Relaxed structures from a DFT study of these cases:
- a single Ru adatom on Cu(100)
- a 2-atom Ru cluster on Cu(100)
- a 3-atom Ru cluster on Cu(100)
- a 4-atom Ru cluster on Cu(100)
- a 5-atom Ru cluster on Cu(100)
- a 6-atom Ru cluster on Cu(100)

They can include metastable forms and reference structures, such as a clean host or a free molecule. Learned potentials proposed many of the starting structures, and made any amorphous part.

A slab (Cu80Ru, net moment 2.3 μB), relaxed in r2SCAN+rVV10 with the first 32 atoms held:
81
Lattice="10.0709 0 0 0 10.0709 0 0 0 25.6" pbc="T T F"
Cu 0 0 2
Cu 2.518 0 2
Cu 5.035 0 2
Cu 7.553 0 2
Cu 0 2.518 2
Cu 2.518 2.518 2
Cu 5.035 2.518 2
Cu 7.553 2.518 2
Cu 0 5.035 2
Cu 2.518 5.035 2
Cu 5.035 5.035 2
Cu 7.553 5.035 2
Cu 0 7.553 2
Cu 2.518 7.553 2
Cu 5.035 7.553 2
Cu 7.553 7.553 2
Cu 1.259 1.259 3.78
Cu 3.777 1.259 3.78
Cu 6.294 1.259 3.78
Cu 8.812 1.259 3.78
Cu 1.259 3.777 3.78
Cu 3.777 3.777 3.78
Cu 6.294 3.777 3.78
Cu 8.812 3.777 3.78
Cu 1.259 6.294 3.78
Cu 3.777 6.294 3.78
Cu 6.294 6.294 3.78
Cu 8.812 6.294 3.78
Cu 1.259 8.812 3.78
Cu 3.777 8.812 3.78
Cu 6.294 8.812 3.78
Cu 8.812 8.812 3.78
Cu 5.036 0 5.564
Cu 7.553 0 5.563
Cu 0.001 2.518 5.563
Cu 2.517 2.518 5.563
Cu 5.037 2.52 5.575
Cu 7.551 2.52 5.575
Cu 0.001 5.035 5.563
Cu 2.517 5.035 5.564
Cu 5.037 5.034 5.575
Cu 7.551 5.034 5.575
Cu 0.002 7.555 5.564
Cu 2.516 7.555 5.564
Cu 5.035 7.554 5.564
Cu 7.553 7.554 5.563
Cu 0.002 10.069 5.564
Cu 2.516 10.069 5.564
Cu 3.774 1.256 7.347
Cu 8.815 1.256 7.347
Cu 3.774 6.297 7.347
Cu 8.815 6.297 7.347
Cu 1.259 1.259 7.352
Cu 6.294 1.26 7.355
Cu 1.259 3.777 7.353
Cu 3.778 3.777 7.355
Cu 6.294 3.777 7.384
Cu 8.811 3.777 7.355
Cu 1.259 6.295 7.352
Cu 6.294 6.293 7.355
Cu 1.259 8.812 7.357
Cu 3.776 8.812 7.352
Cu 6.294 8.812 7.353
Cu 8.812 8.812 7.352
Cu 2.521 0.003 9.083
Cu 10.068 0.003 9.083
Cu 0.011 2.515 9.085
Cu 2.506 2.515 9.086
Cu 4.985 2.467 9.116
Cu 7.604 2.467 9.116
Cu 0.011 5.038 9.085
Cu 2.506 5.038 9.086
Cu 4.985 5.086 9.116
Cu 7.604 5.086 9.116
Cu 2.521 7.55 9.083
Cu 5.033 7.565 9.086
Cu 7.556 7.565 9.085
Cu 10.068 7.55 9.083
Cu 5.033 10.059 9.085
Cu 7.556 10.059 9.085
Ru 6.295 3.777 10.705

A slab (Cu80Ru, net moment 2 μB), relaxed in RPBE with the first 32 atoms held:
81
Lattice="10.3891 0 0 0 10.3891 0 0 0 26.409" pbc="T T F"
Cu 0 0 2.063
Cu 2.598 0 2.063
Cu 5.194 0 2.063
Cu 7.792 0 2.063
Cu 0 2.598 2.063
Cu 2.598 2.598 2.063
Cu 5.194 2.598 2.063
Cu 7.792 2.598 2.063
Cu 0 5.194 2.063
Cu 2.598 5.194 2.063
Cu 5.194 5.194 2.063
Cu 7.792 5.194 2.063
Cu 0 7.792 2.063
Cu 2.598 7.792 2.063
Cu 5.194 7.792 2.063
Cu 7.792 7.792 2.063
Cu 1.299 1.299 3.9
Cu 3.896 1.299 3.9
Cu 6.493 1.299 3.9
Cu 9.091 1.299 3.9
Cu 1.299 3.896 3.9
Cu 3.896 3.896 3.9
Cu 6.493 3.896 3.9
Cu 9.091 3.896 3.9
Cu 1.299 6.493 3.9
Cu 3.896 6.493 3.9
Cu 6.493 6.493 3.9
Cu 9.091 6.493 3.9
Cu 1.299 9.091 3.9
Cu 3.896 9.091 3.9
Cu 6.493 9.091 3.9
Cu 9.091 9.091 3.9
Cu 5.195 0 5.735
Cu 7.792 0 5.735
Cu 0 2.598 5.735
Cu 2.597 2.598 5.735
Cu 5.197 2.6 5.749
Cu 7.789 2.6 5.748
Cu 0 5.195 5.735
Cu 2.597 5.195 5.735
Cu 5.197 5.192 5.749
Cu 7.789 5.192 5.749
Cu 0.002 7.793 5.734
Cu 2.596 7.793 5.735
Cu 5.195 7.792 5.735
Cu 7.792 7.792 5.735
Cu 0.002 10.388 5.734
Cu 2.596 10.388 5.735
Cu 1.299 1.298 7.575
Cu 3.895 1.298 7.573
Cu 6.493 1.302 7.581
Cu 9.091 1.298 7.573
Cu 1.299 3.896 7.576
Cu 3.899 3.896 7.581
Cu 6.493 3.896 7.618
Cu 9.088 3.896 7.581
Cu 1.299 6.494 7.575
Cu 3.895 6.494 7.574
Cu 6.493 6.49 7.581
Cu 9.091 6.494 7.573
Cu 1.299 9.091 7.58
Cu 3.895 9.091 7.575
Cu 6.493 9.091 7.576
Cu 9.091 9.091 7.574
Cu 2.6 0.003 9.352
Cu 10.387 0.003 9.352
Cu 5.143 2.545 9.402
Cu 7.844 2.545 9.402
Cu 0.013 2.594 9.354
Cu 2.584 2.594 9.354
Cu 0.013 5.198 9.354
Cu 2.584 5.198 9.354
Cu 5.143 5.247 9.402
Cu 7.844 5.247 9.402
Cu 2.6 7.79 9.353
Cu 5.192 7.805 9.354
Cu 7.795 7.805 9.354
Cu 10.387 7.79 9.352
Cu 5.192 10.376 9.354
Cu 7.795 10.376 9.354
Ru 6.493 3.896 10.969

A slab (Cu80Ru, net moment 1.8 μB), relaxed in PBEsol with the first 32 atoms held:
81
Lattice="10.08 0 0 0 10.08 0 0 0 25.623" pbc="T T F"
Cu 0 0 2.002
Cu 2.52 0 2.002
Cu 5.04 0 2.002
Cu 7.56 0 2.002
Cu 0 2.52 2.002
Cu 2.52 2.52 2.002
Cu 5.04 2.52 2.002
Cu 7.56 2.52 2.002
Cu 0 5.04 2.002
Cu 2.52 5.04 2.002
Cu 5.04 5.04 2.002
Cu 7.56 5.04 2.002
Cu 0 7.56 2.002
Cu 2.52 7.56 2.002
Cu 5.04 7.56 2.002
Cu 7.56 7.56 2.002
Cu 1.26 1.26 3.783
Cu 3.78 1.26 3.783
Cu 6.3 1.26 3.783
Cu 8.82 1.26 3.783
Cu 1.26 3.78 3.783
Cu 3.78 3.78 3.783
Cu 6.3 3.78 3.783
Cu 8.82 3.78 3.783
Cu 1.26 6.3 3.783
Cu 3.78 6.3 3.783
Cu 6.3 6.3 3.783
Cu 8.82 6.3 3.783
Cu 1.26 8.82 3.783
Cu 3.78 8.82 3.783
Cu 6.3 8.82 3.783
Cu 8.82 8.82 3.783
Cu 5.041 0.002 5.565
Cu 7.559 0.002 5.565
Cu 2.522 2.521 5.565
Cu 5.046 2.526 5.582
Cu 7.554 2.526 5.581
Cu 10.078 2.521 5.565
Cu 2.522 5.039 5.565
Cu 5.046 5.034 5.582
Cu 7.554 5.034 5.582
Cu 10.078 5.039 5.565
Cu 0.002 7.562 5.563
Cu 2.518 7.562 5.563
Cu 5.041 7.558 5.565
Cu 7.559 7.558 5.565
Cu 0.002 10.078 5.563
Cu 2.518 10.078 5.563
Cu 1.26 1.259 7.348
Cu 3.775 1.255 7.344
Cu 8.825 1.255 7.344
Cu 1.26 3.78 7.348
Cu 1.26 6.301 7.348
Cu 3.775 6.305 7.344
Cu 8.825 6.305 7.344
Cu 3.779 8.82 7.348
Cu 6.3 8.82 7.348
Cu 8.821 8.82 7.348
Cu 6.3 1.265 7.361
Cu 3.785 3.78 7.361
Cu 6.3 3.78 7.426
Cu 8.815 3.78 7.361
Cu 6.3 6.295 7.361
Cu 1.26 8.82 7.356
Cu 2.523 0.003 9.079
Cu 10.077 0.003 9.079
Cu 0.017 2.517 9.08
Cu 2.503 2.517 9.08
Cu 4.971 2.451 9.13
Cu 7.629 2.451 9.13
Cu 0.017 5.043 9.08
Cu 2.503 5.043 9.08
Cu 4.971 5.109 9.131
Cu 7.629 5.109 9.13
Cu 2.523 7.557 9.08
Cu 5.037 7.577 9.08
Cu 7.563 7.577 9.08
Cu 10.077 7.557 9.079
Cu 5.037 10.063 9.08
Cu 7.563 10.063 9.08
Ru 6.301 3.78 10.614

A slab (Cu80Ru2, net moment 4.4 μB), relaxed in r2SCAN+rVV10 with the first 32 atoms held:
82
Lattice="10.0709 0 0 0 10.0709 0 0 0 25.6" pbc="T T F"
Cu 0 0 2
Cu 2.518 0 2
Cu 5.035 0 2
Cu 7.553 0 2
Cu 0 2.518 2
Cu 2.518 2.518 2
Cu 5.035 2.518 2
Cu 7.553 2.518 2
Cu 0 5.035 2
Cu 2.518 5.035 2
Cu 5.035 5.035 2
Cu 7.553 5.035 2
Cu 0 7.553 2
Cu 2.518 7.553 2
Cu 5.035 7.553 2
Cu 7.553 7.553 2
Cu 1.259 1.259 3.78
Cu 3.777 1.259 3.78
Cu 6.294 1.259 3.78
Cu 8.812 1.259 3.78
Cu 1.259 3.777 3.78
Cu 3.777 3.777 3.78
Cu 6.294 3.777 3.78
Cu 8.812 3.777 3.78
Cu 1.259 6.294 3.78
Cu 3.777 6.294 3.78
Cu 6.294 6.294 3.78
Cu 8.812 6.294 3.78
Cu 1.259 8.812 3.78
Cu 3.777 8.812 3.78
Cu 6.294 8.812 3.78
Cu 8.812 8.812 3.78
Cu 0.003 2.518 5.554
Cu 2.515 2.518 5.554
Cu 5.037 2.518 5.572
Cu 7.551 2.518 5.572
Cu 2.519 5.041 5.562
Cu 5.038 5.038 5.571
Cu 7.55 5.038 5.571
Cu 10.069 5.041 5.562
Cu -0.001 7.553 5.568
Cu 2.519 7.553 5.568
Cu 5.038 7.553 5.571
Cu 7.551 7.553 5.57
Cu 2.519 10.065 5.561
Cu 5.038 10.069 5.571
Cu 7.55 10.069 5.571
Cu 10.069 10.065 5.561
Cu 1.259 1.252 7.337
Cu 3.772 1.255 7.337
Cu 8.816 1.255 7.337
Cu 1.259 3.783 7.337
Cu 3.772 3.78 7.337
Cu 8.816 3.78 7.337
Cu 6.294 1.268 7.367
Cu 6.294 3.768 7.367
Cu 1.259 6.297 7.357
Cu 3.781 6.294 7.359
Cu 6.294 6.286 7.369
Cu 8.808 6.294 7.359
Cu 1.259 8.81 7.357
Cu 3.781 8.813 7.359
Cu 6.294 8.82 7.369
Cu 8.808 8.813 7.359
Cu 0.005 0.004 9.084
Cu 2.513 0.004 9.084
Cu 0.039 2.518 9.073
Cu 2.479 2.518 9.073
Cu 4.905 2.518 9.11
Cu 7.683 2.518 9.11
Cu 0.005 5.031 9.084
Cu 2.513 5.031 9.084
Cu 5.009 5.051 9.129
Cu 7.58 5.051 9.129
Cu 2.522 7.553 9.088
Cu 5.035 7.553 9.099
Cu 7.554 7.553 9.099
Cu 10.067 7.553 9.088
Cu 5.009 10.055 9.129
Cu 7.58 10.055 9.129
Ru 6.295 1.347 10.823
Ru 6.294 3.689 10.823

A slab (Cu80Ru2, net moment 4.1 μB), relaxed in r2SCAN+rVV10 with the first 32 atoms held:
82
Lattice="10.0709 0 0 0 10.0709 0 0 0 25.6" pbc="T T F"
Cu 0 0 2
Cu 2.518 0 2
Cu 5.035 0 2
Cu 7.553 0 2
Cu 0 2.518 2
Cu 2.518 2.518 2
Cu 5.035 2.518 2
Cu 7.553 2.518 2
Cu 0 5.035 2
Cu 2.518 5.035 2
Cu 5.035 5.035 2
Cu 7.553 5.035 2
Cu 0 7.553 2
Cu 2.518 7.553 2
Cu 5.035 7.553 2
Cu 7.553 7.553 2
Cu 1.259 1.259 3.78
Cu 3.777 1.259 3.78
Cu 6.294 1.259 3.78
Cu 8.812 1.259 3.78
Cu 1.259 3.777 3.78
Cu 3.777 3.777 3.78
Cu 6.294 3.777 3.78
Cu 8.812 3.777 3.78
Cu 1.259 6.294 3.78
Cu 3.777 6.294 3.78
Cu 6.294 6.294 3.78
Cu 8.812 6.294 3.78
Cu 1.259 8.812 3.78
Cu 3.777 8.812 3.78
Cu 6.294 8.812 3.78
Cu 8.812 8.812 3.78
Cu 5.037 0.003 5.564
Cu 7.551 0.003 5.564
Cu 2.521 2.52 5.563
Cu 5.041 2.523 5.578
Cu 7.548 2.523 5.577
Cu 10.068 2.52 5.564
Cu 2.521 5.034 5.564
Cu 5.041 5.03 5.578
Cu 7.548 5.03 5.578
Cu 10.068 5.034 5.564
Cu 0.003 7.556 5.561
Cu 2.515 7.556 5.561
Cu 5.037 7.55 5.564
Cu 7.552 7.55 5.563
Cu 0.003 10.068 5.561
Cu 2.515 10.068 5.561
Cu 1.259 1.259 7.349
Cu 3.768 1.251 7.341
Cu 8.82 1.251 7.341
Cu 1.259 3.776 7.348
Cu 1.259 6.294 7.349
Cu 3.769 6.302 7.342
Cu 8.82 6.302 7.342
Cu 3.777 8.812 7.349
Cu 6.294 8.812 7.348
Cu 8.812 8.812 7.349
Cu 6.294 1.267 7.365
Cu 3.784 3.777 7.365
Cu 6.295 3.776 7.426
Cu 8.805 3.777 7.365
Cu 6.294 6.288 7.364
Cu 1.259 8.812 7.357
Cu 2.521 0.003 9.083
Cu 10.068 0.003 9.083
Cu 4.95 2.433 9.132
Cu 7.639 2.432 9.132
Cu 0.021 2.516 9.088
Cu 2.496 2.516 9.088
Cu 0.021 5.037 9.087
Cu 2.496 5.037 9.087
Cu 4.951 5.12 9.132
Cu 7.638 5.12 9.132
Cu 2.521 7.55 9.083
Cu 5.034 7.575 9.087
Cu 7.555 7.575 9.087
Cu 10.068 7.55 9.083
Cu 5.034 10.05 9.087
Cu 7.555 10.05 9.087
Ru 6.293 3.781 10.628
Ru 6.262 3.94 12.803

A slab (Cu80Ru2, net moment 3.4 μB), relaxed in RPBE with the first 32 atoms held:
82
Lattice="10.3891 0 0 0 10.3891 0 0 0 26.409" pbc="T T F"
Cu 0 0 2.063
Cu 2.598 0 2.063
Cu 5.194 0 2.063
Cu 7.792 0 2.063
Cu 0 2.598 2.063
Cu 2.598 2.598 2.063
Cu 5.194 2.598 2.063
Cu 7.792 2.598 2.063
Cu 0 5.194 2.063
Cu 2.598 5.194 2.063
Cu 5.194 5.194 2.063
Cu 7.792 5.194 2.063
Cu 0 7.792 2.063
Cu 2.598 7.792 2.063
Cu 5.194 7.792 2.063
Cu 7.792 7.792 2.063
Cu 1.299 1.299 3.9
Cu 3.896 1.299 3.9
Cu 6.493 1.299 3.9
Cu 9.091 1.299 3.9
Cu 1.299 3.896 3.9
Cu 3.896 3.896 3.9
Cu 6.493 3.896 3.9
Cu 9.091 3.896 3.9
Cu 1.299 6.493 3.9
Cu 3.896 6.493 3.9
Cu 6.493 6.493 3.9
Cu 9.091 6.493 3.9
Cu 1.299 9.091 3.9
Cu 3.896 9.091 3.9
Cu 6.493 9.091 3.9
Cu 9.091 9.091 3.9
Cu 0.003 2.597 5.723
Cu 2.595 2.598 5.723
Cu 5.197 2.598 5.743
Cu 7.789 2.598 5.743
Cu 2.601 5.202 5.732
Cu 5.198 5.2 5.743
Cu 7.789 5.2 5.742
Cu 10.386 5.202 5.732
Cu 2.602 7.792 5.742
Cu 5.199 7.792 5.745
Cu 7.788 7.792 5.744
Cu 10.385 7.792 5.742
Cu 2.601 10.382 5.732
Cu 5.198 10.384 5.742
Cu 7.789 10.384 5.742
Cu 10.386 10.382 5.732
Cu 1.299 1.288 7.552
Cu 3.895 1.294 7.559
Cu 6.493 1.308 7.587
Cu 9.092 1.294 7.559
Cu 1.299 3.907 7.552
Cu 3.895 3.901 7.559
Cu 6.493 3.887 7.588
Cu 9.092 3.901 7.559
Cu 1.299 6.497 7.579
Cu 3.907 6.489 7.59
Cu 6.493 6.48 7.602
Cu 9.08 6.489 7.59
Cu 1.299 9.087 7.579
Cu 3.907 9.095 7.59
Cu 6.493 9.103 7.602
Cu 9.08 9.095 7.59
Cu 0.005 0.005 9.348
Cu 2.592 0.005 9.348
Cu 0.048 2.597 9.325
Cu 2.55 2.597 9.325
Cu 0.005 5.19 9.348
Cu 2.592 5.19 9.348
Cu 5.043 2.597 9.381
Cu 7.944 2.597 9.381
Cu 5.175 5.196 9.422
Cu 7.812 5.196 9.422
Cu 2.601 7.792 9.355
Cu 5.195 7.792 9.37
Cu 7.792 7.792 9.37
Cu 10.385 7.792 9.355
Cu 5.175 10.388 9.422
Cu 7.811 10.388 9.422
Ru 6.494 1.446 11.107
Ru 6.494 3.749 11.108

A slab (Cu80Ru2, net moment 2.3 μB), relaxed in PBEsol with the first 32 atoms held:
82
Lattice="10.08 0 0 0 10.08 0 0 0 25.623" pbc="T T F"
Cu 0 0 2.002
Cu 2.52 0 2.002
Cu 5.04 0 2.002
Cu 7.56 0 2.002
Cu 0 2.52 2.002
Cu 2.52 2.52 2.002
Cu 5.04 2.52 2.002
Cu 7.56 2.52 2.002
Cu 0 5.04 2.002
Cu 2.52 5.04 2.002
Cu 5.04 5.04 2.002
Cu 7.56 5.04 2.002
Cu 0 7.56 2.002
Cu 2.52 7.56 2.002
Cu 5.04 7.56 2.002
Cu 7.56 7.56 2.002
Cu 1.26 1.26 3.783
Cu 3.78 1.26 3.783
Cu 6.3 1.26 3.783
Cu 8.82 1.26 3.783
Cu 1.26 3.78 3.783
Cu 3.78 3.78 3.783
Cu 6.3 3.78 3.783
Cu 8.82 3.78 3.783
Cu 1.26 6.3 3.783
Cu 3.78 6.3 3.783
Cu 6.3 6.3 3.783
Cu 8.82 6.3 3.783
Cu 1.26 8.82 3.783
Cu 3.78 8.82 3.783
Cu 6.3 8.82 3.783
Cu 8.82 8.82 3.783
Cu 0.002 2.52 5.554
Cu 2.519 2.52 5.554
Cu 5.046 2.52 5.578
Cu 7.554 2.52 5.577
Cu 2.522 5.049 5.561
Cu 5.045 5.044 5.574
Cu 7.556 5.044 5.573
Cu 10.078 5.049 5.561
Cu 2.522 7.56 5.57
Cu 5.045 7.56 5.574
Cu 7.555 7.56 5.574
Cu 10.078 7.56 5.57
Cu 2.522 10.071 5.561
Cu 5.045 10.076 5.573
Cu 7.556 10.076 5.573
Cu 10.078 10.071 5.561
Cu 1.26 1.249 7.329
Cu 3.773 1.25 7.331
Cu 8.827 1.25 7.331
Cu 1.26 3.791 7.329
Cu 3.773 3.79 7.331
Cu 8.827 3.79 7.331
Cu 6.3 1.266 7.378
Cu 6.3 3.774 7.378
Cu 1.26 6.303 7.357
Cu 3.787 6.3 7.362
Cu 6.3 6.289 7.377
Cu 8.813 6.3 7.362
Cu 1.26 8.817 7.356
Cu 3.787 8.82 7.362
Cu 6.3 8.831 7.377
Cu 8.813 8.82 7.361
Cu 0.005 0.004 9.078
Cu 2.515 0.004 9.078
Cu 0.05 2.52 9.057
Cu 2.47 2.52 9.057
Cu 4.874 2.52 9.089
Cu 7.726 2.52 9.089
Cu 0.005 5.036 9.078
Cu 2.515 5.036 9.078
Cu 5.011 5.054 9.145
Cu 7.589 5.054 9.145
Cu 2.524 7.56 9.084
Cu 5.04 7.56 9.1
Cu 7.561 7.56 9.1
Cu 10.076 7.56 9.084
Cu 5.011 10.066 9.145
Cu 7.589 10.066 9.145
Ru 6.3 1.394 10.743
Ru 6.3 3.646 10.744

A slab (Cu80Ru2, net moment 3.5 μB), relaxed in RPBE with the first 32 atoms held:
82
Lattice="10.3891 0 0 0 10.3891 0 0 0 26.409" pbc="T T F"
Cu 0 0 2.063
Cu 2.598 0 2.063
Cu 5.194 0 2.063
Cu 7.792 0 2.063
Cu 0 2.598 2.063
Cu 2.598 2.598 2.063
Cu 5.194 2.598 2.063
Cu 7.792 2.598 2.063
Cu 0 5.194 2.063
Cu 2.598 5.194 2.063
Cu 5.194 5.194 2.063
Cu 7.792 5.194 2.063
Cu 0 7.792 2.063
Cu 2.598 7.792 2.063
Cu 5.194 7.792 2.063
Cu 7.792 7.792 2.063
Cu 1.299 1.299 3.9
Cu 3.896 1.299 3.9
Cu 6.493 1.299 3.9
Cu 9.091 1.299 3.9
Cu 1.299 3.896 3.9
Cu 3.896 3.896 3.9
Cu 6.493 3.896 3.9
Cu 9.091 3.896 3.9
Cu 1.299 6.493 3.9
Cu 3.896 6.493 3.9
Cu 6.493 6.493 3.9
Cu 9.091 6.493 3.9
Cu 1.299 9.091 3.9
Cu 3.896 9.091 3.9
Cu 6.493 9.091 3.9
Cu 9.091 9.091 3.9
Cu 5.197 0.004 5.736
Cu 7.79 0.004 5.736
Cu 2.602 2.6 5.736
Cu 5.2 2.603 5.75
Cu 7.787 2.603 5.75
Cu 10.385 2.6 5.736
Cu 2.602 5.193 5.736
Cu 7.786 5.189 5.75
Cu 10.385 5.193 5.736
Cu 0.002 7.794 5.732
Cu 2.595 7.794 5.732
Cu 5.197 7.788 5.736
Cu 7.79 7.788 5.736
Cu 0.002 10.387 5.732
Cu 2.595 10.387 5.732
Cu 5.2 5.189 5.75
Cu 1.299 1.299 7.572
Cu 3.891 1.294 7.57
Cu 6.493 1.31 7.592
Cu 9.096 1.294 7.57
Cu 1.299 3.896 7.572
Cu 3.906 3.896 7.591
Cu 9.08 3.896 7.591
Cu 1.299 6.493 7.572
Cu 3.892 6.498 7.57
Cu 6.493 6.483 7.591
Cu 9.095 6.498 7.57
Cu 1.299 9.091 7.58
Cu 3.896 9.091 7.572
Cu 6.493 9.091 7.572
Cu 9.09 9.091 7.572
Cu 6.493 3.896 7.653
Cu 2.599 0.002 9.352
Cu 10.387 0.002 9.352
Cu 5.115 2.518 9.422
Cu 7.871 2.518 9.422
Cu 0.021 2.595 9.354
Cu 2.576 2.595 9.354
Cu 0.021 5.198 9.354
Cu 2.576 5.198 9.354
Cu 5.116 5.274 9.421
Cu 7.871 5.274 9.421
Cu 2.6 7.79 9.352
Cu 5.192 7.814 9.354
Cu 7.795 7.814 9.354
Cu 10.387 7.79 9.351
Cu 5.192 10.368 9.354
Cu 7.795 10.368 9.354
Ru 6.493 3.901 10.946
Ru 6.472 4.016 13.123

A slab (Cu80Ru2, net moment 2.8 μB), relaxed in PBEsol with the first 32 atoms held:
82
Lattice="10.08 0 0 0 10.08 0 0 0 25.623" pbc="T T F"
Cu 0 0 2.002
Cu 2.52 0 2.002
Cu 5.04 0 2.002
Cu 7.56 0 2.002
Cu 0 2.52 2.002
Cu 2.52 2.52 2.002
Cu 5.04 2.52 2.002
Cu 7.56 2.52 2.002
Cu 0 5.04 2.002
Cu 2.52 5.04 2.002
Cu 5.04 5.04 2.002
Cu 7.56 5.04 2.002
Cu 0 7.56 2.002
Cu 2.52 7.56 2.002
Cu 5.04 7.56 2.002
Cu 7.56 7.56 2.002
Cu 1.26 1.26 3.783
Cu 3.78 1.26 3.783
Cu 6.3 1.26 3.783
Cu 8.82 1.26 3.783
Cu 1.26 3.78 3.783
Cu 3.78 3.78 3.783
Cu 6.3 3.78 3.783
Cu 8.82 3.78 3.783
Cu 1.26 6.3 3.783
Cu 3.78 6.3 3.783
Cu 6.3 6.3 3.783
Cu 8.82 6.3 3.783
Cu 1.26 8.82 3.783
Cu 3.78 8.82 3.783
Cu 6.3 8.82 3.783
Cu 8.82 8.82 3.783
Cu 5.042 0.004 5.566
Cu 7.558 0.004 5.566
Cu 2.524 2.522 5.566
Cu 5.046 2.526 5.579
Cu 7.554 2.526 5.579
Cu 10.076 2.522 5.566
Cu 2.524 5.038 5.566
Cu 5.046 5.034 5.58
Cu 7.554 5.034 5.579
Cu 10.076 5.038 5.566
Cu 0.003 7.563 5.562
Cu 2.517 7.563 5.562
Cu 5.042 7.556 5.566
Cu 7.558 7.556 5.566
Cu 0.003 10.077 5.562
Cu 2.517 10.077 5.562
Cu 1.26 1.262 7.35
Cu 3.772 1.252 7.343
Cu 8.828 1.252 7.342
Cu 1.26 3.78 7.348
Cu 1.26 6.299 7.35
Cu 3.773 6.307 7.343
Cu 8.827 6.308 7.343
Cu 3.782 8.82 7.35
Cu 6.3 8.82 7.348
Cu 8.818 8.82 7.35
Cu 6.3 1.27 7.367
Cu 3.789 3.78 7.367
Cu 6.3 3.78 7.426
Cu 8.811 3.78 7.366
Cu 6.3 6.291 7.366
Cu 1.26 8.82 7.357
Cu 2.522 0.003 9.079
Cu 10.078 0.002 9.079
Cu 4.96 2.44 9.139
Cu 7.64 2.44 9.139
Cu 0.02 2.519 9.084
Cu 2.5 2.519 9.084
Cu 0.02 5.042 9.083
Cu 2.5 5.042 9.083
Cu 4.961 5.119 9.137
Cu 7.639 5.119 9.137
Cu 2.522 7.558 9.079
Cu 5.038 7.581 9.084
Cu 7.562 7.581 9.084
Cu 10.078 7.558 9.079
Cu 5.039 10.061 9.084
Cu 7.561 10.061 9.084
Ru 6.3 3.784 10.629
Ru 6.277 3.905 12.735

A slab (Cu80Ru3, net moment 5.7 μB), relaxed in r2SCAN+rVV10 with the first 32 atoms held:
83
Lattice="10.0709 0 0 0 10.0709 0 0 0 25.6" pbc="T T F"
Cu 0 0 2
Cu 2.518 0 2
Cu 5.035 0 2
Cu 7.553 0 2
Cu 0 2.518 2
Cu 2.518 2.518 2
Cu 5.035 2.518 2
Cu 7.553 2.518 2
Cu 0 5.035 2
Cu 2.518 5.035 2
Cu 5.035 5.035 2
Cu 7.553 5.035 2
Cu 0 7.553 2
Cu 2.518 7.553 2
Cu 5.035 7.553 2
Cu 7.553 7.553 2
Cu 1.259 1.259 3.78
Cu 3.777 1.259 3.78
Cu 6.294 1.259 3.78
Cu 8.812 1.259 3.78
Cu 1.259 3.777 3.78
Cu 3.777 3.777 3.78
Cu 6.294 3.777 3.78
Cu 8.812 3.777 3.78
Cu 1.259 6.294 3.78
Cu 3.777 6.294 3.78
Cu 6.294 6.294 3.78
Cu 8.812 6.294 3.78
Cu 1.259 8.812 3.78
Cu 3.777 8.812 3.78
Cu 6.294 8.812 3.78
Cu 8.812 8.812 3.78
Cu 7.552 0 5.571
Cu 2.522 2.514 5.571
Cu 5.043 2.513 5.566
Cu 7.554 2.516 5.563
Cu 10.063 2.514 5.558
Cu 2.521 5.043 5.558
Cu 5.042 5.039 5.564
Cu 7.55 5.041 5.566
Cu 10.061 5.045 5.553
Cu 2.52 7.552 5.563
Cu 5.036 7.554 5.571
Cu 7.551 7.555 5.571
Cu 10.066 7.556 5.566
Cu 2.523 10.063 5.566
Cu 5.04 10.067 5.57
Cu 10.067 10.065 5.564
Cu 1.255 1.239 7.328
Cu 1.24 3.795 7.297
Cu 3.796 3.78 7.328
Cu 8.811 3.781 7.345
Cu 1.254 6.295 7.345
Cu 1.257 8.807 7.35
Cu 3.785 1.25 7.352
Cu 6.295 1.261 7.361
Cu 8.824 1.255 7.358
Cu 6.299 3.78 7.35
Cu 3.781 6.282 7.358
Cu 6.285 6.292 7.37
Cu 8.807 6.3 7.36
Cu 3.775 8.811 7.361
Cu 6.29 8.817 7.365
Cu 8.816 8.822 7.369
Cu 2.462 2.572 8.978
Cu 7.554 0.008 9.1
Cu 5.14 2.532 9.138
Cu 7.594 2.518 9.09
Cu 10.052 2.548 9.105
Cu 7.555 5.035 9.09
Cu 10.063 5.043 9.086
Cu 2.486 5.053 9.104
Cu 2.518 7.511 9.089
Cu 0.002 7.551 9.09
Cu 5.028 7.554 9.101
Cu 7.55 7.558 9.089
Cu 2.505 9.964 9.139
Cu 5.047 10.061 9.137
Cu 5.041 5.046 9.151
Cu 10.062 10.065 9.15
Ru 1.347 1.353 10.843
Ru 3.682 3.689 10.843
Ru 3.701 1.335 10.858
